Relaxed surfaces of LaNi3Ge2 (Imma)

Miller indices refer to the conventional cell with roughly a = 7.3 Å, b = 9.4 Å, c = 5.5 Å. A slab's termination, or an adsorbate's site, needn't be the most stable one. Unless it was free, the lattice is the bulk crystal's, which may come from another functional.

A (211) slab (16 Ge, 8 La and 24 Ni atoms), relaxed in r2SCAN with the first 18 atoms held:
48
Lattice="6.599 0 0 -1.7559 10.1806 0 0 0 26.4428" pbc="T T F"
Ni 0.149 3.032 11.61
La 3.668 2.816 11.718
Ni 5.67 0.424 11.819
Ni 1.493 5.514 11.819
La -0.682 8.211 11.92
Ni 2.837 7.996 12.028
Ge 3.721 5.873 12.609
Ge 1.058 1.211 12.892
Ni 3.13 0.063 13.012
Ni -0.782 5.026 13.431
Ge 1.29 3.878 13.551
Ge 3.47 9.396 13.834
Ni 4.355 7.274 14.415
La 1.274 7.058 14.523
Ni 3.277 4.665 14.624
Ni -0.901 9.756 14.624
La 5.28 2.272 14.725
Ni 2.199 2.057 14.833
Ge 4.404 5.55 7.968
Ni 2.305 6.548 8.073
Ge 1.69 0.809 8.296
La 4.138 8.75 8.563
La 1.631 4.015 8.732
Ni 0.474 8.867 9.136
Ni -0.42 6.52 9.165
Ni 3.762 1.513 9.261
Ni 5.051 3.789 9.369
Ge 6.117 1.679 9.68
Ge 1.693 7.132 10.149
Ni 3.781 6.045 10.269
Ni 1.545 0.752 10.693
Ge 1.937 9.857 10.729
Ge -0.7 5.13 11.046
Ge 1.293 10.139 15.397
Ni 0.804 4.337 15.749
Ge 5.255 5.412 15.714
Ni 3.41 9.224 16.174
Ge -1.101 8.138 16.294
Ge 2.831 3.41 16.763
Ni 3.896 1.3 17.074
Ni 5.186 3.576 17.182
Ni 0.119 6.402 17.307
Ni 1.012 8.749 17.278
La 0.718 1.074 17.711
La 3.054 6.519 17.88
Ge 0.658 4.28 18.146
Ni 4.887 8.721 18.37
Ge 2.788 9.72 18.475
